Relaxed surfaces of Sc3Al5O12 (Ia-3d)

Miller indices refer to the conventional cell with roughly a = 11.8 Å. A slab's termination, or an adsorbate's site, needn't be the most stable one. Unless it was free, the lattice is the bulk crystal's, which may come from another functional.

A (100) slab (40 Al, 96 O and 24 Sc atoms), relaxed in r2SCAN with the first 68 atoms held:
160
Lattice="11.6707 0 0 0 11.6707 0 0 0 26.5707" pbc="T T F"
O 1.76 0.319 11.188
O 9.911 5.517 11.188
O 4.076 6.154 11.188
O 7.595 11.352 11.188
O 11.032 1.76 11.508
O 0.638 4.076 11.508
O 6.474 7.595 11.508
O 5.197 9.911 11.508
Al 0 0 11.827
Al 5.835 0 11.827
Al 2.918 1.459 11.827
Sc 8.753 1.459 11.827
Sc 2.918 4.377 11.827
Al 8.753 4.377 11.827
Al 0 5.835 11.827
Al 5.835 5.835 11.827
Al 2.918 7.294 11.827
Sc 8.753 7.294 11.827
Sc 2.918 10.212 11.827
Al 8.753 10.212 11.827
O 6.474 1.76 12.145
O 5.197 4.076 12.145
O 11.032 7.595 12.145
O 0.638 9.911 12.145
O 4.076 0.319 12.465
O 7.595 5.517 12.465
O 1.76 6.154 12.465
O 9.911 11.352 12.465
O 2.279 2.599 12.985
O 9.391 3.236 12.985
O 3.556 8.434 12.985
O 8.115 9.072 12.985
Sc 0 2.918 13.285
Al 5.835 2.918 13.285
Al 0 8.753 13.285
Sc 5.835 8.753 13.285
O 0.319 0.638 13.586
O 11.352 5.197 13.586
O 5.517 6.474 13.586
O 6.154 11.032 13.586
O 8.434 1.158 14.106
O 3.236 4.677 14.106
O 9.072 6.993 14.106
O 2.599 10.513 14.106
O 4.677 2.279 14.425
O 6.993 3.556 14.425
O 1.158 8.115 14.425
O 10.513 9.391 14.425
Al 1.459 0 14.744
Sc 4.377 0 14.744
Al 7.294 0 14.744
Sc 10.212 0 14.744
Al 2.918 2.918 14.744
Al 8.753 2.918 14.744
Sc 1.459 5.835 14.744
Al 4.377 5.835 14.744
Sc 7.294 5.835 14.744
Al 10.212 5.835 14.744
Al 2.918 8.753 14.744
Al 8.753 8.753 14.744
O 10.513 2.279 15.063
O 1.158 3.556 15.063
O 6.993 8.115 15.063
O 4.677 9.391 15.063
O 2.599 1.158 15.383
O 9.072 4.677 15.383
O 3.236 6.993 15.383
O 8.434 10.513 15.383
O 11.613 0.852 7.687
Sc 0 2.918 7.675
O 0.058 4.984 7.687
O 6.013 6.186 7.722
O 5.658 11.321 7.722
Al 0 8.753 7.755
O 1.614 7.591 7.927
O 10.056 9.915 7.927
O 3.123 1.31 8.317
O 8.548 4.526 8.317
O 10.533 7.663 8.456
O 1.137 9.844 8.456
Al 1.253 5.964 8.58
Al 10.418 11.542 8.58
Al 4.373 0.13 8.729
O 6.985 2.181 8.717
O 4.686 3.654 8.717
Al 7.298 5.705 8.729
Sc 7.059 0.093 8.939
O 9.089 0.934 8.936
O 2.582 4.902 8.936
Sc 4.612 5.742 8.939
Sc 1.512 0.172 9.028
Al 8.607 2.791 8.975
Al 3.064 3.045 8.975
Sc 10.158 5.664 9.028
Al 8.905 8.666 8.979
Al 2.765 8.84 8.979
O 1.23 2.594 9.18
O 10.441 3.242 9.18
O 4.405 8.103 9.243
O 7.266 9.403 9.243
O 8.422 6.931 9.413
O 3.248 10.575 9.413
O 5.359 0.662 10.122
O 6.312 5.173 10.122
O 0.347 6.371 10.07
O 11.324 11.135 10.07
Sc 5.835 2.918 10.166
Al 5.835 8.753 10.164
Al 0 2.918 10.398
Sc 0 8.753 10.51
O 3.391 2.71 10.709
O 8.279 3.125 10.709
O 2.154 8.459 10.679
O 9.517 9.047 10.679
O 6.117 0.655 15.801
O 5.553 5.18 15.801
O 11.442 6.32 15.9
O 0.229 11.186 15.9
Sc 5.835 2.918 16.219
Al 5.835 8.753 16.153
Al 0 2.918 16.326
Sc 0 8.753 16.506
O 8.143 2.575 16.626
O 3.527 3.26 16.626
O 9.374 8.4 16.55
O 2.296 9.106 16.55
O 7.632 6.133 17.097
O 4.038 11.373 17.097
O 0.812 1.762 17.362
O 10.859 4.073 17.362
O 5.549 7.553 17.357
O 6.122 9.953 17.357
Al 5.867 0.05 17.452
Sc 2.848 1.397 17.505
Sc 8.823 4.438 17.505
Al 5.804 5.785 17.452
Al 0.045 0.056 17.662
Al 11.626 5.78 17.662
Sc 2.726 7.264 17.691
Sc 8.945 10.242 17.691
O 9.947 0.658 17.774
O 1.723 5.178 17.774
Al 8.749 7.336 17.821
Al 2.921 10.17 17.821
O 5.374 1.662 17.933
O 6.297 4.174 17.933
O 0.738 7.468 17.911
O 10.932 10.038 17.911
Al 8.4 1.52 18.118
Al 3.271 4.315 18.118
O 7.509 0.014 18.204
O 4.162 5.822 18.204
O 9.919 6.135 18.318
O 1.752 11.371 18.318
O 7.908 8.538 18.822
O 3.762 8.968 18.822
Sc 5.835 8.753 18.858
Al 5.835 2.918 19.062
O 7.618 2.552 19.337
O 4.053 3.283 19.337

A (110) slab (40 Al, 96 O and 24 Sc atoms), relaxed in r2SCAN:
160
Lattice="10.1071 0 0 -3.369 9.5291 0 0 0 31.4049" pbc="T T F"
O -1.06 6.498 7.484
O 5.539 7.59 7.452
O 6.444 4.893 7.726
Al 8.182 5.094 7.744
O 6.726 1.933 7.959
O 1.616 3.82 8.03
Al 6.374 8.907 8.037
O 8.999 0.86 8.321
O 2.526 8.467 8.33
Al 5.298 6.191 8.418
Al 5.955 3.308 8.49
Sc 2.54 2.228 8.63
Sc -0.294 7.901 8.647
O 4.251 3.237 8.655
O -2.193 9.003 8.741
O 3.539 0.324 8.854
O -1.196 3.983 8.853
Sc 6.963 0.388 9.061
O 3.71 5.778 9.061
Al 9.2 2.254 9.369
Al 2.716 7.172 9.437
Sc 0.823 4.59 9.562
O 1.028 6.693 9.806
O 0.755 2.418 9.975
O 6.029 6.45 9.994
O 6.318 3.749 10.202
Al 4.145 0.664 10.449
O -1.371 7.401 10.495
Al -2.378 8.845 10.528
Sc 4.204 4.042 10.588
O 3.227 2.136 10.7
O 5.821 1.012 10.76
O 8.262 1.802 10.755
O 3.527 7.965 10.794
Sc 7.521 5.445 10.866
O 6.055 8.789 10.962
O 2.135 4.242 11.287
O -0.489 5.249 11.376
Al 5.126 7.266 11.49
Al 1.66 2.336 11.634
Al 6.743 2.449 11.562
Al 0.102 7.072 11.573
O 0.61 8.886 11.599
O 1.395 0.481 11.793
O 4.293 5.626 12.079
O 5.171 3.121 12.398
O 7.57 3.97 12.407
O 6.653 6.455 12.444
Sc 9.241 0.614 12.485
Al 2.615 5.381 12.546
Sc 2.589 8.932 12.478
O 0.122 2.656 12.625
O 1.612 6.796 12.581
Al -0.811 4.125 12.662
O 7.19 1.278 12.998
O 4.655 8.291 13.025
O -0.779 7.353 13.236
O 2.5 2.199 13.332
Al 4.214 2.363 13.645
Sc 5.93 4.748 13.71
Al -2.457 7.15 13.699
Sc -0.849 9.527 13.676
O 4.566 0.687 13.966
O -2.836 8.798 14.064
O 2.276 4.844 14.175
O -0.413 4.689 14.263
Al 7.604 1.773 14.633
Al 4.256 7.74 14.632
O 2.55 8.143 14.63
O 9.292 1.35 14.69
Sc 0.864 2.923 14.695
Sc 0.928 6.554 14.653
O 4.618 3.494 14.914
O 7.295 5.993 14.954
O 4.638 6.057 14.972
O 7.262 3.445 15.063
O 1.578 1.027 15.53
O 0.143 8.451 15.479
Al -1.628 4.752 15.739
Al 3.425 4.752 15.665
Al -3.354 9.51 15.732
Al 1.7 9.51 15.673
O 6.631 1.027 15.875
O 5.197 8.451 15.926
O 2.209 3.445 16.342
O -0.416 6.057 16.432
O -0.435 3.494 16.491
O 2.242 5.993 16.451
O 4.238 1.35 16.715
Sc 5.917 2.923 16.71
Al 2.55 1.773 16.771
Sc 5.982 6.554 16.752
Al -0.797 7.74 16.773
O -2.503 8.143 16.775
O 4.64 4.689 17.142
O 7.33 4.844 17.229
O 2.218 8.798 17.34
O 9.62 0.687 17.439
Sc 0.877 4.748 17.694
Al 2.597 7.15 17.705
Sc 4.205 9.527 17.728
Al 9.268 2.363 17.76
O 7.553 2.199 18.073
O 4.275 7.353 18.169
O 2.136 1.278 18.407
O -0.399 8.291 18.38
Al 4.242 4.125 18.743
O 5.176 2.656 18.78
O 6.666 6.796 18.824
Sc 4.187 0.614 18.92
Al 7.668 5.381 18.859
Sc -2.465 8.932 18.927
O 0.117 3.121 19.007
O 2.517 3.97 18.998
O 1.6 6.455 18.961
O -0.76 5.626 19.326
O 6.448 0.481 19.612
Al 6.713 2.336 19.771
Al 1.689 2.449 19.843
Al 5.156 7.072 19.832
O 5.664 8.886 19.805
Al 0.072 7.266 19.914
O 4.565 5.249 20.028
O 7.188 4.242 20.118
O 1.002 8.789 20.443
Sc 2.467 5.445 20.539
O 0.768 1.012 20.645
O -1.527 7.965 20.611
O 3.209 1.802 20.65
O 8.281 2.136 20.705
Sc -0.85 4.042 20.817
O 3.682 7.401 20.91
Al 2.676 8.845 20.877
Al 9.199 0.664 20.956
O 1.265 3.749 21.203
O 5.809 2.418 21.43
O 0.975 6.45 21.411
O 6.082 6.693 21.599
Sc 5.877 4.59 21.843
Al 4.147 2.254 22.035
Al -2.338 7.172 21.968
Sc 1.909 0.388 22.344
O -1.344 5.778 22.344
O 8.592 0.324 22.551
O 3.858 3.983 22.552
O 2.86 9.003 22.664
Sc 7.593 2.228 22.775
O -0.802 3.237 22.75
Sc 4.76 7.901 22.758
Al 0.902 3.308 22.915
Al 0.245 6.191 22.987
O 3.945 0.86 23.084
O -2.528 8.467 23.074
O 1.673 1.933 23.446
O 6.67 3.82 23.375
Al 1.321 8.907 23.368
O 1.391 4.893 23.679
Al 3.129 5.094 23.661
O 3.993 6.498 23.92
O 0.486 7.59 23.953

A (100) slab (40 Al, 96 O and 24 Sc atoms), relaxed in r2SCAN with the first 64 atoms held:
160
Lattice="11.6707 0 0 0 11.6707 0 0 0 26.2699" pbc="T T F"
O 9.911 0.319 11.188
O 1.76 5.517 11.188
O 7.595 6.154 11.188
O 4.076 11.352 11.188
O 0.638 1.76 11.508
O 11.032 4.076 11.508
O 5.197 7.595 11.508
O 6.474 9.911 11.508
Al 0 0 11.827
Al 5.835 0 11.827
Sc 2.918 1.459 11.827
Al 8.753 1.459 11.827
Al 2.918 4.377 11.827
Sc 8.753 4.377 11.827
Al 0 5.835 11.827
Al 5.835 5.835 11.827
Sc 2.918 7.294 11.827
Al 8.753 7.294 11.827
Al 2.918 10.212 11.827
Sc 8.753 10.212 11.827
O 5.197 1.76 12.145
O 6.474 4.076 12.145
O 0.638 7.595 12.145
O 11.032 9.911 12.145
O 7.595 0.319 12.465
O 4.076 5.517 12.465
O 9.911 6.154 12.465
O 1.76 11.352 12.465
O 9.391 2.599 12.985
O 2.279 3.236 12.985
O 8.115 8.434 12.985
O 3.556 9.072 12.985
Sc 0 2.918 13.285
Al 5.835 2.918 13.285
Al 0 8.753 13.285
Sc 5.835 8.753 13.285
O 11.352 0.638 13.586
O 0.319 5.197 13.586
O 6.154 6.474 13.586
O 5.517 11.032 13.586
O 3.236 1.158 14.106
O 8.434 4.677 14.106
O 2.599 6.993 14.106
O 9.072 10.513 14.106
O 6.993 2.279 14.425
O 4.677 3.556 14.425
O 10.513 8.115 14.425
O 1.158 9.391 14.425
Sc 1.459 0 14.744
Al 4.377 0 14.744
Sc 7.294 0 14.744
Al 10.212 0 14.744
Al 2.918 2.918 14.744
Al 8.753 2.918 14.744
Al 1.459 5.835 14.744
Sc 4.377 5.835 14.744
Al 7.294 5.835 14.744
Sc 10.212 5.835 14.744
Al 2.918 8.753 14.744
Al 8.753 8.753 14.744
O 1.158 2.279 15.063
O 10.513 3.556 15.063
O 4.677 8.115 15.063
O 6.993 9.391 15.063
Al 5.835 2.918 7.17
Al 0 8.753 7.17
O 0.262 0.878 7.737
Sc 0 2.918 7.698
O 11.409 4.957 7.737
O 5.574 6.714 7.737
Sc 5.835 8.753 7.698
O 6.097 10.792 7.737
O 8.493 1.19 8.306
O 3.178 4.646 8.306
O 9.013 7.025 8.306
O 2.657 10.481 8.306
O 4.693 2.256 8.468
O 6.978 3.58 8.468
O 1.143 8.091 8.468
O 10.528 9.415 8.468
Al 1.445 0.023 8.743
Al 10.226 5.813 8.743
Al 4.39 5.858 8.743
Al 7.28 11.648 8.743
Sc 10.212 0.023 9.033
Al 8.579 2.881 9.023
Al 3.092 2.954 9.023
Sc 1.459 5.813 9.033
Sc 7.294 5.858 9.033
Al 8.927 8.717 9.023
Al 2.744 8.789 9.023
Sc 4.377 11.648 9.033
O 10.433 2.476 9.189
O 1.238 3.359 9.189
O 7.073 8.312 9.189
O 4.597 9.194 9.189
O 2.644 1.169 9.368
O 9.027 4.667 9.368
O 3.192 7.004 9.368
O 8.479 10.502 9.368
O 6.165 0.595 9.987
O 5.505 5.24 9.987
O 11.341 6.431 9.987
O 0.33 11.075 9.987
Al 0 2.918 10.414
Sc 5.835 2.918 10.396
Sc 0 8.753 10.396
Al 5.835 8.753 10.414
O 8.051 2.596 10.687
O 3.62 3.239 10.687
O 9.455 8.431 10.687
O 2.215 9.075 10.687
O 9.012 1.123 15.297
O 2.659 4.713 15.297
O 8.494 6.958 15.297
O 3.177 10.548 15.297
O 5.557 0.652 15.812
O 6.114 5.183 15.812
O 0.278 6.487 15.812
O 11.392 11.019 15.812
Al 0 2.918 16.294
Al 5.835 8.753 16.294
Sc 5.835 2.918 16.431
Sc 0 8.753 16.431
O 3.535 2.543 16.462
O 8.136 3.292 16.462
O 2.301 8.378 16.462
O 9.37 9.128 16.462
O 1.675 0.465 17.168
O 10.931 1.66 17.196
O 0.74 4.175 17.196
O 9.996 5.37 17.168
O 4.161 6.301 17.168
O 6.575 7.495 17.196
O 5.095 10.011 17.196
O 7.51 11.205 17.168
Al 5.737 0.025 17.527
Al 5.934 5.811 17.527
Al 0.098 5.86 17.527
Al 11.572 11.646 17.527
Sc 8.807 1.461 17.665
Sc 2.863 4.375 17.665
Sc 8.699 7.296 17.665
Sc 2.972 10.21 17.665
Al 2.955 1.54 17.818
Al 8.715 4.296 17.818
Al 2.88 7.375 17.818
Al 8.791 10.131 17.818
O 6.556 1.654 17.899
O 5.115 4.181 17.899
O 10.95 7.49 17.899
O 0.721 10.016 17.899
O 4.093 0.303 18.251
O 7.578 5.532 18.251
O 1.743 6.138 18.251
O 9.928 11.368 18.251
O 2.53 2.862 18.861
O 9.141 2.973 18.861
O 3.305 8.697 18.861
O 8.365 8.809 18.861
